Relaxed structures from a DFT study of these cases:
- tetraisopropoxohafnium adsorbed on a full inhibitor layer of acetic acid (bound by AcOH + NH2* → C2H3O2* + NH3; 4.3 per nm²) on amorphous Si3N4 with 4.3 NH2 and 4.3 NH per nm²
- the reaction N-H* + Hf(OiPr)4 → N-Hf(OiPr)3* + iPrOH (Hf(OiPr)4 = tetraisopropoxohafnium) at a full inhibitor layer of acetic acid (bound by AcOH + NH2* → C2H3O2* + NH3; 4.3 per nm²) on amorphous Si3N4 with 4.3 NH2 and 4.3 NH per nm²
- the reaction [C2H3O2]* + Hf(OiPr)4 → OiPr* + [C2H3O2]Hf(OiPr)3 (Hf(OiPr)4 = tetraisopropoxohafnium) at a full inhibitor layer of acetic acid (bound by AcOH + NH2* → C2H3O2* + NH3; 4.3 per nm²) on amorphous Si3N4 with 4.3 NH2 and 4.3 NH per nm²
- tetraisopropoxohafnium adsorbed on a full inhibitor layer of acetic acid (bound by AcOH + NH2* → C2H3O2* + NH3; 4.3 per nm²), less one molecule per cell, on amorphous Si3N4 with 4.3 NH2 and 4.3 NH per nm²
- the reaction N-H* + Hf(OiPr)4 → N-Hf(OiPr)3* + iPrOH (Hf(OiPr)4 = tetraisopropoxohafnium) at a full inhibitor layer of acetic acid (bound by AcOH + NH2* → C2H3O2* + NH3; 4.3 per nm²), less one molecule per cell, on amorphous Si3N4 with 4.3 NH2 and 4.3 NH per nm²
- the reaction [C2H3O2]* + Hf(OiPr)4 → OiPr* + [C2H3O2]Hf(OiPr)3 (Hf(OiPr)4 = tetraisopropoxohafnium) at a full inhibitor layer of acetic acid (bound by AcOH + NH2* → C2H3O2* + NH3; 4.3 per nm²), less one molecule per cell, on amorphous Si3N4 with 4.3 NH2 and 4.3 NH per nm²

They can include metastable forms and reference structures, such as a clean host or a free molecule. Learned potentials proposed many of the starting structures, and made any amorphous part.

A slab (C19H53HfN41O13Si31), relaxed in r2SCAN+rVV10 with the first 39 atoms held:
158
Lattice="10.7284 0 0 0.5929 10.8538 0 0 0 30" pbc="T T F"
H 2.188 4.547 6
H 5.754 2.33 6.18
H 10.494 4.261 6.169
H 3.997 7.335 6.398
H 6.981 8.052 6.417
H 3.483 2.948 6.589
H 6.258 10.457 6.727
H 5.228 4.859 6.786
Si 1.007 4.577 6.898
H 1.956 8.568 7.009
H 10.335 1.802 7.178
N 3.734 6.919 7.282
Si 5.192 1.868 7.478
N 3.711 2.662 7.536
N 8.811 6.255 7.483
H 2.967 10.382 7.474
N 5.474 0.144 7.553
H 8.732 0.884 7.606
H 11.187 8.916 7.608
N 0.959 6.191 7.706
Si 7.428 7.49 7.714
N 8.138 0.096 7.828
Si 4.791 5.75 7.882
Si 2.231 7.385 7.867
N 10.335 8.554 8.019
N 1.193 3.546 8.275
Si 10.277 6.88 8.401
N 3.258 10.443 8.433
Si 10.619 2.415 8.501
N 6.178 6.616 8.522
Si 6.697 0.455 8.707
N 6.376 2.136 8.839
Si 2.889 3.427 8.774
Si 9.291 9.658 8.783
Si 8.696 4.95 8.914
N 7.897 8.588 8.904
N 9.094 3.269 8.985
N 3.942 4.813 9.137
N 2.371 7.853 9.543
Si 2.263 0.794 9.616
N 0.54 1.143 9.572
Si 3.474 9.263 9.642
Si 7.483 3.039 9.833
N 9.804 5.962 9.788
N 7.275 4.751 9.894
N 3.094 2.258 9.979
N 4.973 8.64 10.014
Si 6.625 8.927 10.025
Si 6.411 6.207 10.216
N 7.114 10.53 10.345
N 9.654 10.501 10.305
Si 3.934 5.082 10.833
N 3.398 10.561 10.82
Si 10.528 0.241 10.895
Si 1.975 7.07 11.105
N 7.013 7.609 11.105
N 5 6.294 11.23
N 2.296 5.333 11.26
N 7.755 2.479 11.461
Si 10.048 5.75 11.452
Si 8.442 10.287 11.501
Si 3.675 2.445 11.594
N 4.672 3.786 11.631
Si 4.712 7.948 11.644
N 0.959 9.667 11.629
N 10.513 4.095 11.794
N 0.398 7.047 11.763
N 3.035 8.006 12.141
N 4.736 1.239 12.158
Si 9.415 2.748 12.227
N 10.452 1.347 12.271
Si 1.441 4.221 12.3
Si 4.344 10.703 12.287
N 8.991 8.83 12.365
Si 6.429 1.686 12.498
N 2.204 2.682 12.505
N 8.76 6.031 12.529
Si 7.954 7.498 12.5
Si 10.664 8.549 12.473
H 4.924 4.1 12.568
N 5.199 9.27 12.668
N 7.321 0.291 12.853
Si 2.122 9.349 12.878
H 8.388 5.283 13.099
Si 1.267 1.4 13.179
H 5.978 9.354 13.303
N 2.895 10.842 13.333
O 9.001 3.259 13.746
H 7.671 0.1 13.781
O 6.233 2.614 13.883
O 1.372 4.847 13.882
O 7.081 7.658 13.929
N 0.873 8.743 13.944
O 3.591 5.183 14.003
O 6.486 5.504 14.139
C 2.505 5.15 14.535
C 6.4 6.648 14.514
O 0.706 1.807 14.702
O 5.384 0.861 15.023
C 5.673 2.033 14.981
C 8.751 2.862 14.997
H 4.709 7.675 15.225
O 8.546 1.722 15.324
O 2.696 2.404 15.545
H 7.81 4.613 15.649
C 5.554 7.12 15.644
C 1.516 2.199 15.701
H 5.294 3.985 15.745
H 9.559 4.714 15.686
C 8.714 4.056 15.899
C 2.313 5.442 15.99
Hf 0.775 8.779 16.009
C 5.511 2.986 16.12
H 5.177 6.271 16.205
H 2.64 6.464 16.195
H 7.843 10.643 16.18
H 1.282 5.319 16.298
H 6.116 7.805 16.278
H 8.207 8.914 16.36
H 2.96 4.767 16.551
H 6.451 3.008 16.673
O 2.562 8.936 16.69
H 4.544 9.38 16.733
H 4.722 2.621 16.77
O 10.559 7.268 16.759
O 10.453 10.214 16.783
H 10.735 3.082 16.898
H 8.684 3.764 16.946
C 8.076 9.857 16.896
C 0.791 2.336 16.999
H 2.833 0.599 17.212
H 0.292 1.393 17.229
H 8.175 6.38 17.329
C 3.701 9.333 17.432
H 10.473 5.402 17.571
H 7.221 9.752 17.573
H 8.467 1.471 17.676
C 9.337 10.199 17.669
H 1.484 2.625 17.785
C 10.265 6.441 17.863
C 3.506 10.72 18.011
H 4.068 7.303 18.098
C 8.789 6.538 18.217
C 8.628 0.672 18.399
H 9.516 9.415 18.421
C 3.988 8.307 18.516
H 3.771 0.139 18.63
H 8.553 7.521 18.627
H 2.604 10.748 18.63
H 1.487 6.667 18.754
H 9.535 0.881 18.971
H 8.526 5.78 18.959
C 0.439 6.78 19.038
H 4.926 8.543 19.023
H 7.786 0.642 19.093
H 3.186 8.311 19.257
H 11.005 7.813 19.357
H 10.966 6.121 19.885

A slab (C22H61HfN41O14Si31), relaxed in r2SCAN+rVV10 with the first 39 atoms held:
170
Lattice="10.7284 0 0 0.5929 10.8538 0 0 0 30" pbc="T T F"
H 2.188 4.547 6
H 5.754 2.33 6.18
H 10.494 4.261 6.169
H 3.997 7.335 6.398
H 6.981 8.052 6.417
H 3.483 2.948 6.589
H 6.258 10.457 6.727
H 5.228 4.859 6.786
Si 1.007 4.577 6.898
H 1.956 8.568 7.009
H 10.335 1.802 7.178
N 3.734 6.919 7.282
Si 5.192 1.868 7.478
N 3.711 2.662 7.536
N 8.811 6.255 7.483
H 2.967 10.382 7.474
N 5.474 0.144 7.553
H 8.732 0.884 7.606
H 11.187 8.916 7.608
N 0.959 6.191 7.706
Si 7.428 7.49 7.714
N 8.138 0.096 7.828
Si 4.791 5.75 7.882
Si 2.231 7.385 7.867
N 10.335 8.554 8.019
N 1.193 3.546 8.275
Si 10.277 6.88 8.401
N 3.258 10.443 8.433
Si 10.619 2.415 8.501
N 6.178 6.616 8.522
Si 6.697 0.455 8.707
N 6.376 2.136 8.839
Si 2.889 3.427 8.774
Si 9.291 9.658 8.783
Si 8.696 4.95 8.914
N 7.897 8.588 8.904
N 9.094 3.269 8.985
N 3.942 4.813 9.137
N 2.371 7.853 9.543
Si 2.283 0.799 9.62
N 0.563 1.16 9.559
Si 3.482 9.259 9.634
N 9.802 5.952 9.789
Si 7.483 3.041 9.853
N 7.275 4.752 9.896
N 3.071 2.286 10.018
N 4.977 8.628 9.985
Si 6.622 8.931 10.026
Si 6.41 6.208 10.223
N 7.112 10.536 10.329
N 9.661 10.577 10.266
Si 3.93 5.073 10.822
N 3.449 10.562 10.804
Si 10.541 0.281 10.869
Si 1.998 7.052 11.097
N 4.989 6.278 11.22
N 6.944 7.63 11.156
N 2.304 5.31 11.279
Si 8.458 10.296 11.447
N 7.744 2.518 11.516
Si 10.022 5.765 11.461
N 1.005 9.69 11.53
Si 3.669 2.468 11.633
N 4.674 3.796 11.633
Si 4.76 7.943 11.625
N 0.413 7.04 11.721
N 10.486 4.118 11.883
N 4.754 1.261 12.139
N 3.061 7.99 12.13
N 9.036 8.819 12.174
N 10.48 1.361 12.265
Si 9.414 2.744 12.296
Si 10.687 8.575 12.332
Si 4.393 10.706 12.274
Si 1.424 4.259 12.368
Si 6.442 1.641 12.515
H 5.175 4.122 12.457
N 8.729 6.073 12.521
Si 7.946 7.565 12.535
N 2.216 2.734 12.621
N 5.235 9.276 12.629
N 7.339 0.244 12.823
Si 2.161 9.376 12.79
H 8.369 5.358 13.142
Si 1.284 1.381 13.208
N 2.935 10.848 13.284
H 5.921 9.258 13.371
H 7.854 0.199 13.697
O 1.467 5.203 13.779
N 0.849 8.857 13.802
O 9.02 3.108 13.876
O 6.446 5.099 13.943
O 6.248 2.363 14.039
O 7.256 7.875 13.994
H 3.736 5.491 14.128
H 4.167 3.797 14.289
H 0.925 8.182 14.542
H 8.711 9.187 14.659
O 5.218 0.505 14.812
O 0.709 1.58 14.751
C 4.248 4.77 14.767
H 9.669 6.885 14.81
C 5.671 5.207 14.87
C 5.679 1.604 15.012
C 8.769 2.503 15.051
C 1.319 5.143 15.095
C 8.1 8.372 15.063
O 8.633 1.31 15.195
H 2.427 7.009 15.219
C 9.018 7.284 15.589
O 0.865 4.196 15.694
H 3.759 4.711 15.736
C 1.771 6.383 15.82
H 6.439 9.557 15.768
C 1.455 1.603 15.865
O 2.647 1.796 15.867
H 7.932 4.265 15.878
O 6.026 5.731 16.037
H 8.426 6.462 15.991
H 0.888 6.949 16.12
C 8.666 3.507 16.153
C 7.227 8.923 16.165
H 9.626 4.013 16.254
C 5.684 2.214 16.377
H 6.015 3.245 16.392
H 9.632 7.702 16.391
H 2.275 6.086 16.738
H 6.777 8.112 16.739
H 4.677 2.122 16.779
H 3.178 9.327 16.787
H 10.598 0.622 16.92
H 7.836 9.518 16.851
H 6.359 1.615 16.993
C 0.627 1.385 17.095
H 8.391 3.02 17.084
H 10.838 2.321 17.315
H 5.294 10.287 17.604
O 4.246 7.854 17.696
Hf 5.225 6.226 17.809
C 3.529 9.068 17.795
H 1.269 1.132 17.935
H 2.918 3.177 17.86
H 3.333 0.267 18.33
O 4.008 4.839 18.266
H 1.697 8.053 18.343
C 4.454 10.167 18.286
H 1.332 4.957 18.45
H 9.213 5.835 18.418
C 3.146 3.813 18.725
C 2.334 8.859 18.712
H 1.734 9.768 18.78
H 9.014 7.52 18.924
O 6.676 6.293 19.048
C 1.854 4.422 19.244
C 9.046 6.489 19.278
H 4.831 9.921 19.283
H 4.793 2.582 19.382
H 1.188 3.64 19.614
H 7.92 4.001 19.627
H 2.678 8.594 19.716
C 3.866 2.997 19.783
C 7.738 6.118 19.957
H 9.886 6.381 19.968
H 3.24 2.17 20.124
H 2.065 5.115 20.063
C 7.743 4.685 20.461
H 4.108 3.626 20.643
H 7.565 6.799 20.802
H 6.784 4.434 20.917
H 8.531 4.536 21.202

A slab (C11H37N41O9Si31), relaxed in r2SCAN+rVV10 with the first 39 atoms held:
129
Lattice="10.7284 0 0 0.5929 10.8538 0 0 0 30" pbc="T T F"
H 2.188 4.547 6
H 5.754 2.33 6.18
H 10.494 4.261 6.169
H 3.997 7.335 6.398
H 6.981 8.052 6.417
H 3.483 2.948 6.589
H 6.258 10.457 6.727
H 5.228 4.859 6.786
Si 1.007 4.577 6.898
H 1.956 8.568 7.009
H 10.335 1.802 7.178
N 3.734 6.919 7.282
Si 5.192 1.868 7.478
N 3.711 2.662 7.536
N 8.811 6.255 7.483
H 2.967 10.382 7.474
N 5.474 0.144 7.553
H 8.732 0.884 7.606
H 11.187 8.916 7.608
N 0.959 6.191 7.706
Si 7.428 7.49 7.714
N 8.138 0.096 7.828
Si 4.791 5.75 7.882
Si 2.231 7.385 7.867
N 10.335 8.554 8.019
N 1.193 3.546 8.275
Si 10.277 6.88 8.401
N 3.258 10.443 8.433
Si 10.619 2.415 8.501
N 6.178 6.616 8.522
Si 6.697 0.455 8.707
N 6.376 2.136 8.839
Si 2.889 3.427 8.774
Si 9.291 9.658 8.783
Si 8.696 4.95 8.914
N 7.897 8.588 8.904
N 9.094 3.269 8.985
N 3.942 4.813 9.137
N 2.371 7.853 9.543
Si 2.256 0.793 9.612
N 0.535 1.146 9.573
Si 3.479 9.259 9.639
Si 7.492 3.04 9.835
N 9.8 5.961 9.793
N 7.268 4.748 9.877
N 3.083 2.26 9.982
N 4.975 8.631 9.997
Si 6.625 8.926 10.019
Si 6.416 6.207 10.222
N 7.103 10.532 10.344
N 9.645 10.513 10.31
Si 3.925 5.094 10.821
N 3.402 10.562 10.809
Si 10.519 0.259 10.901
Si 1.983 7.076 11.115
N 6.979 7.627 11.127
N 5.004 6.282 11.24
N 2.3 5.337 11.271
N 7.771 2.491 11.468
Si 10.022 5.761 11.462
Si 8.429 10.287 11.504
Si 3.66 2.447 11.595
N 4.647 3.792 11.616
Si 4.762 7.951 11.646
N 0.962 9.679 11.618
N 0.399 7.041 11.773
N 10.513 4.125 11.879
N 3.063 8.015 12.139
N 4.738 1.253 12.163
N 10.456 1.36 12.282
Si 9.416 2.766 12.284
N 8.977 8.829 12.344
Si 4.347 10.71 12.267
Si 1.454 4.245 12.353
Si 10.648 8.56 12.438
Si 6.438 1.702 12.473
N 2.213 2.692 12.532
H 5.049 4.073 12.502
N 8.656 5.989 12.465
Si 7.909 7.5 12.556
N 5.205 9.291 12.669
N 7.264 0.274 12.864
Si 2.141 9.363 12.852
H 6.115 9.478 13.063
Si 1.268 1.403 13.199
N 2.316 0.003 13.31
H 8.783 5.509 13.352
H 7.805 0.268 13.729
O 6.242 2.753 13.776
O 8.999 3.155 13.844
O 1.718 4.899 13.876
O 7.034 7.512 13.923
N 0.866 8.81 13.883
H 0.935 8.141 14.633
O 0.802 1.895 14.701
O 10.557 5.753 14.744
C 5.473 2.403 14.845
C 1.022 5.566 14.801
H 7.06 9.409 14.772
H 4.159 4.057 14.933
C 8.781 2.523 15.014
O 5.249 1.255 15.138
O 8.649 1.327 15.121
C 7.068 8.359 15.091
H 4.928 8.264 15.253
H 9.218 8.343 15.297
H 2.754 6.611 15.48
C 4.935 3.602 15.559
H 5.715 4.349 15.7
H 2.957 0.513 15.892
C 1.385 1.928 15.927
H 8.259 4.418 15.862
C 1.909 6.063 15.903
C 5.805 8.075 15.875
C 8.331 8.101 15.885
H 1.957 10.657 16.119
C 8.733 3.482 16.157
H 5.792 7.031 16.199
H 8.392 7.052 16.183
C 1.996 0.648 16.394
H 9.763 3.72 16.433
H 2.304 5.201 16.442
H 4.493 3.309 16.508
O 1.35 2.947 16.57
H 1.344 6.69 16.589
H 5.754 8.717 16.755
H 8.342 8.727 16.779
H 8.229 3.023 17.005
H 2.153 0.696 17.469

A molecule (C11H24HfO5), relaxed in r2SCAN+rVV10:
41
C11H24HfO5
C -2.427 -1.621 -4.042
C -1.561 -1.225 -2.895
O -1.965 -0.338 -2.064
O -0.428 -1.753 -2.703
H -3.273 -2.192 -3.654
H -1.874 -2.23 -4.751
H -2.833 -0.732 -4.522
Hf -0.137 -0.516 -0.852
C 2.215 2.373 -0.668
C 2.636 1.079 -1.346
C 3.767 0.387 -0.604
O 1.534 0.207 -1.449
H 1.395 2.843 -1.213
H 3.049 3.076 -0.621
H 1.874 2.166 0.349
H 2.968 1.303 -2.37
H 4.02 -0.555 -1.092
H 3.462 0.173 0.423
H 4.657 1.017 -0.577
C 1.69 -2.032 2.09
C 0.382 -2.599 1.565
C -0.769 -2.369 2.529
O 0.08 -2.018 0.317
H 1.584 -0.957 2.262
H 2.492 -2.189 1.367
H 1.973 -2.505 3.032
H 0.503 -3.678 1.399
H -0.906 -1.298 2.691
H -1.695 -2.778 2.121
H -0.574 -2.847 3.491
C -1.789 1.685 2.306
C -1.425 1.983 0.861
C -2.644 2.342 0.027
O -0.772 0.873 0.303
H -0.899 1.415 2.876
H -2.493 0.851 2.349
H -2.252 2.554 2.777
H -0.719 2.827 0.842
H -2.355 2.542 -1.006
H -3.141 3.226 0.429
H -3.351 1.511 0.024

A molecule (C11H24HfO5), relaxed in r2SCAN+rVV10:
41
C11H24HfO5
C -0.581 -1.961 -4.613
C -0.466 -1.27 -3.297
O -0.269 -1.946 -2.231
O -0.547 -0.01 -3.2
H 0.384 -2.411 -4.855
H -0.867 -1.263 -5.394
H -1.302 -2.774 -4.536
Hf -0.241 -0.119 -0.991
C 1.818 2.294 1.036
C 2.285 1.759 -0.308
C 3.431 0.772 -0.157
O 1.207 1.137 -0.972
H 0.986 2.987 0.903
H 2.625 2.819 1.552
H 1.486 1.464 1.666
H 2.612 2.598 -0.936
H 3.73 0.384 -1.131
H 3.116 -0.064 0.47
H 4.297 1.248 0.307
C 1.694 -2.538 1.818
C 0.293 -2.441 1.237
C -0.776 -2.492 2.315
O 0.168 -1.242 0.512
H 1.874 -1.701 2.497
H 2.441 -2.506 1.024
H 1.82 -3.469 2.374
H 0.139 -3.278 0.541
H -0.642 -1.661 3.012
H -1.769 -2.411 1.871
H -0.721 -3.428 2.874
C -2.556 2.971 -0.188
C -2.755 1.526 0.233
C -2.485 1.316 1.714
O -1.909 0.693 -0.528
H -3.233 3.633 0.355
H -2.738 3.086 -1.257
H -1.528 3.28 0.02
H -3.789 1.228 0.012
H -2.612 0.266 1.981
H -3.164 1.917 2.322
H -1.458 1.607 1.949

A molecule (C11H24HfO5), relaxed in r2SCAN+rVV10:
41
C11H24HfO5
C 0.241 -0.295 -4.896
C 0.189 0.025 -3.441
O -0.021 -0.907 -2.589
O 0.356 1.202 -3.011
H 1.082 -0.965 -5.078
H 0.351 0.608 -5.488
H -0.663 -0.834 -5.181
Hf 0.113 0.492 -0.898
C 2.192 1.913 1.922
C 2.818 1.358 0.653
C 3.566 0.06 0.904
O 1.818 1.149 -0.318
H 1.648 2.833 1.707
H 2.954 2.126 2.674
H 1.49 1.184 2.336
H 3.516 2.101 0.245
H 3.989 -0.322 -0.025
H 2.88 -0.69 1.306
H 4.376 0.209 1.62
C -1.14 -3.116 -0.157
C -0.645 -2.154 0.91
C 0.518 -2.725 1.703
O -0.259 -0.939 0.318
H -0.338 -3.332 -0.866
H -1.971 -2.677 -0.711
H -1.477 -4.052 0.292
H -1.471 -1.937 1.604
H 1.352 -2.947 1.033
H 0.858 -2.008 2.452
H 0.227 -3.645 2.212
C -1.919 2.171 1.764
C -2.415 2.003 0.337
C -3.471 0.915 0.227
O -1.33 1.701 -0.514
H -2.736 2.453 2.432
H -1.149 2.943 1.812
H -1.49 1.23 2.119
H -2.842 2.954 -0.008
H -3.798 0.805 -0.807
H -4.341 1.15 0.843
H -3.054 -0.038 0.564

A slab (C20H60HfN42O12Si31), relaxed in r2SCAN+rVV10 with the first 39 atoms held:
166
Lattice="10.7284 0 0 0.5929 10.8538 0 0 0 30" pbc="T T F"
H 2.188 4.547 6
H 5.754 2.33 6.18
H 10.494 4.261 6.169
H 3.997 7.335 6.398
H 6.981 8.052 6.418
H 3.483 2.948 6.589
H 6.258 10.457 6.727
H 5.228 4.859 6.786
Si 1.007 4.577 6.898
H 1.956 8.568 7.009
H 10.335 1.802 7.178
N 3.734 6.919 7.282
Si 5.192 1.868 7.478
N 3.711 2.662 7.536
N 8.811 6.255 7.483
H 2.967 10.382 7.474
N 5.474 0.144 7.553
H 8.732 0.884 7.606
H 11.187 8.916 7.608
N 0.959 6.191 7.706
Si 7.428 7.49 7.714
N 8.138 0.096 7.828
Si 4.791 5.75 7.882
Si 2.231 7.385 7.867
N 10.335 8.554 8.019
N 1.193 3.546 8.275
Si 10.277 6.88 8.401
N 3.258 10.443 8.433
Si 10.619 2.415 8.501
N 6.178 6.616 8.522
Si 6.697 0.455 8.707
N 6.376 2.136 8.839
Si 2.889 3.427 8.774
Si 9.291 9.658 8.783
Si 8.696 4.95 8.914
N 7.897 8.588 8.904
N 9.094 3.269 8.985
N 3.942 4.813 9.137
N 2.371 7.853 9.543
Si 2.258 0.796 9.614
N 0.536 1.14 9.566
Si 3.482 9.261 9.634
Si 7.495 3.031 9.839
N 9.8 5.959 9.785
N 7.272 4.739 9.887
N 3.082 2.263 9.992
N 4.979 8.64 10.027
Si 6.639 8.915 10.036
Si 6.42 6.195 10.211
N 7.103 10.528 10.345
N 9.64 10.514 10.322
Si 3.928 5.094 10.83
N 3.412 10.561 10.805
Si 10.516 0.272 10.906
Si 1.96 7.071 11.104
N 7.055 7.578 11.073
N 5.011 6.291 11.237
N 2.297 5.343 11.274
Si 10.037 5.746 11.448
N 7.764 2.463 11.464
Si 8.421 10.325 11.519
Si 3.66 2.455 11.612
N 4.652 3.798 11.635
Si 4.693 7.94 11.635
N 0.953 9.69 11.625
N 11.101 7.064 11.737
N 10.526 4.108 11.804
N 3.029 7.996 12.143
N 4.741 1.26 12.184
Si 4.372 10.707 12.249
N 10.473 1.368 12.279
Si 9.416 2.788 12.32
Si 1.44 4.233 12.323
Si 10.634 8.57 12.438
N 8.945 8.848 12.389
Si 6.44 1.731 12.491
N 8.73 6.003 12.518
Si 7.941 7.474 12.493
N 2.214 2.697 12.556
H 4.898 4.106 12.572
N 5.274 9.282 12.599
Si 2.133 9.36 12.847
N 7.38 0.38 12.896
Si 1.269 1.388 13.194
H 8.606 5.299 13.248
N 2.94 10.832 13.307
H 5.556 9.163 13.561
O 6.245 2.777 13.798
O 6.917 7.509 13.837
H 7.842 10.712 13.751
N 9.016 3.318 13.89
O 1.296 4.908 13.874
N 0.864 8.788 13.877
O 3.49 5.258 14.145
H 8.334 2.844 14.457
H 9.764 3.667 14.48
C 2.361 5.268 14.6
H 0.929 8.091 14.605
O 0.842 1.675 14.769
C 5.771 2.325 14.991
C 6.935 6.968 15.046
H 8.795 9.302 15.075
O 5.594 1.147 15.207
H 4.866 6.671 15.217
H 4.765 4.092 15.538
O 7.91 6.36 15.47
C 1.803 1.735 15.741
O 2.543 2.678 15.84
C 5.66 7.172 15.782
H 5.424 8.239 15.811
C 5.543 3.444 15.947
H 6.452 4.044 16.04
C 2.007 5.69 15.987
H 1.362 6.573 15.975
H 2.6 10.516 16.026
C 8.834 9.666 16.104
H 8.887 10.758 16.083
H 10.938 9.42 16.265
H 1.42 4.9 16.456
C 1.799 0.543 16.637
H 9.844 2.3 16.646
H 2.905 5.886 16.567
H 7.912 9.383 16.624
O 10.023 7.663 16.72
H 5.745 6.772 16.787
C 10.048 9.072 16.802
H 5.23 3.056 16.911
O 9.586 4.309 16.853
H 0.808 0.409 17.069
H 2.549 0.655 17.415
H 7.54 2.66 17.465
C 9.676 3.027 17.457
Hf 9.069 6.109 17.481
H 1.059 3.215 17.933
C 8.376 2.672 18.163
O 7.27 6.255 18.253
C 10.14 9.522 18.252
H 10.189 10.611 18.32
C 10.846 2.97 18.428
H 8.438 1.687 18.632
H 11.028 9.104 18.728
H 1.627 7.06 18.83
H 9.259 9.188 18.81
H 0.208 1.974 18.867
H 8.161 3.406 18.947
H 5.169 4.829 18.899
H 4.683 6.532 18.967
H 10.683 3.689 19.232
O 9.932 6.106 19.208
H 1.788 5.435 19.513
C 5.269 5.755 19.468
C 6.729 6.17 19.558
C 1.511 6.467 19.741
H 6.396 8.292 19.716
H 7.282 5.401 20.12
C 10.798 6.531 20.227
C 6.899 7.499 20.276
H 7.958 7.748 20.36
H 4.843 5.599 20.461
H 2.198 6.851 20.498
H 10.557 7.578 20.468
H 10.828 4.65 21.289
H 6.473 7.46 21.282
C 10.574 5.695 21.478
H 9.527 5.745 21.781
H 0.464 6.057 22.301

A slab (C20H60HfN42O12Si31), relaxed in r2SCAN+rVV10 with the first 39 atoms held:
166
Lattice="10.7284 0 0 0.5929 10.8538 0 0 0 30" pbc="T T F"
H 2.188 4.547 6
H 5.754 2.33 6.18
H 10.494 4.261 6.169
H 3.997 7.335 6.398
H 6.981 8.052 6.418
H 3.483 2.948 6.589
H 6.258 10.457 6.727
H 5.228 4.859 6.786
Si 1.007 4.577 6.898
H 1.956 8.568 7.009
H 10.335 1.802 7.178
N 3.734 6.919 7.282
Si 5.192 1.868 7.478
N 3.711 2.662 7.536
N 8.811 6.255 7.483
H 2.967 10.382 7.474
N 5.474 0.144 7.553
H 8.732 0.884 7.606
H 11.187 8.916 7.608
N 0.959 6.191 7.706
Si 7.428 7.49 7.714
N 8.138 0.096 7.828
Si 4.791 5.75 7.882
Si 2.231 7.385 7.867
N 10.335 8.554 8.019
N 1.193 3.546 8.275
Si 10.277 6.88 8.401
N 3.258 10.443 8.433
Si 10.619 2.415 8.501
N 6.178 6.616 8.522
Si 6.697 0.455 8.707
N 6.376 2.136 8.839
Si 2.889 3.427 8.774
Si 9.291 9.658 8.783
Si 8.696 4.95 8.914
N 7.897 8.588 8.904
N 9.094 3.269 8.985
N 3.942 4.813 9.137
N 2.371 7.853 9.543
Si 2.261 0.796 9.616
N 0.541 1.145 9.569
Si 3.478 9.262 9.637
Si 7.49 3.031 9.842
N 9.797 5.961 9.782
N 7.275 4.742 9.894
N 3.087 2.263 9.991
N 4.976 8.642 10.021
Si 6.634 8.921 10.031
Si 6.422 6.201 10.214
N 7.107 10.53 10.339
N 9.648 10.522 10.312
Si 3.938 5.086 10.832
N 3.405 10.56 10.815
Si 10.519 0.276 10.905
Si 1.971 7.064 11.101
N 7.033 7.595 11.087
N 5.012 6.289 11.239
N 2.31 5.338 11.28
Si 10.037 5.747 11.444
N 7.751 2.46 11.471
Si 8.431 10.319 11.503
Si 3.667 2.451 11.609
N 4.663 3.793 11.644
Si 4.708 7.944 11.632
N 0.948 9.696 11.64
N 11.112 7.054 11.723
N 10.526 4.105 11.784
N 3.036 7.996 12.137
N 4.736 1.252 12.183
N 10.467 1.375 12.277
Si 9.405 2.797 12.308
Si 1.439 4.228 12.312
Si 4.358 10.707 12.27
Si 10.641 8.553 12.426
N 8.962 8.847 12.359
Si 6.437 1.707 12.502
N 2.22 2.696 12.549
N 8.742 6.031 12.517
Si 7.935 7.497 12.507
H 4.902 4.1 12.585
N 5.256 9.284 12.612
Si 2.133 9.35 12.85
N 7.382 0.355 12.886
Si 1.271 1.4 13.192
H 8.505 5.327 13.211
N 2.911 10.837 13.324
H 5.625 9.178 13.547
H 7.796 10.66 13.716
O 6.239 2.691 13.858
N 9.009 3.26 13.891
O 1.271 4.885 13.864
O 7.025 7.635 13.908
N 0.88 8.724 13.873
H 8.081 3.253 14.281
O 3.464 5.096 14.277
H 9.644 3.843 14.416
H 9.366 0.507 14.475
H 1.015 7.959 14.519
O 0.9 1.913 14.73
C 2.317 5.119 14.674
O 7.094 5.578 14.826
C 6.667 6.702 14.83
C 5.745 2.144 15.009
O 5.55 0.954 15.113
H 4.707 7.315 15.293
C 9.817 0.484 15.469
H 11.013 10.427 15.509
C 10.687 1.667 15.639
H 5.041 4.042 15.645
C 5.674 7.253 15.803
C 5.528 3.165 16.069
C 1.89 5.398 16.077
H 1.178 6.226 16.096
H 5.956 8.257 16.122
H 9.057 0.49 16.245
H 6.504 3.485 16.446
H 1.339 4.539 16.473
O 10.627 2.436 16.586
H 2.748 5.623 16.706
H 5.578 6.588 16.657
H 4.946 2.737 16.879
H 9.218 6.653 16.95
H 8.017 10.094 17.077
H 2.504 2.258 17.266
H 1.27 0.115 17.494
H 3.613 0.891 17.471
H 7.806 5.754 17.511
H 6.223 1.224 17.84
C 8.629 6.393 17.836
C 2.841 1.489 17.964
O 8.205 1.617 18.091
C 7.871 10.253 18.148
O 9.954 4.453 18.259
H 8.22 7.312 18.264
C 1.671 0.616 18.395
H 0.574 6.763 18.437
C 7.061 0.875 18.456
H 7.006 9.664 18.464
Hf 9.816 2.539 18.739
H 8.754 9.885 18.678
H 3.279 1.98 18.838
C 9.498 5.652 18.841
H 3.465 9.747 18.933
O 0.662 1.393 18.976
C 10.681 6.492 19.295
C 2.7 10.391 19.375
H 8.885 5.418 19.726
H 1.849 9.774 19.667
H 10.346 7.412 19.782
C 6.704 1.089 19.919
H 0.568 5.931 20.001
H 6.589 2.152 20.135
H 5.769 0.578 20.161
H 2.519 0.001 20.275
H 7.494 0.699 20.565
O 9.365 2.783 20.59
H 10.233 0.659 21.893
C 9.382 2.642 21.984
H 0.69 1.951 22.08
H 8.389 2.284 22.298
H 10.618 4.37 22.327
H 8.881 4.716 22.313
C 10.427 1.612 22.387
C 9.637 3.996 22.629
H 10.425 1.456 23.468
H 9.613 3.921 23.718
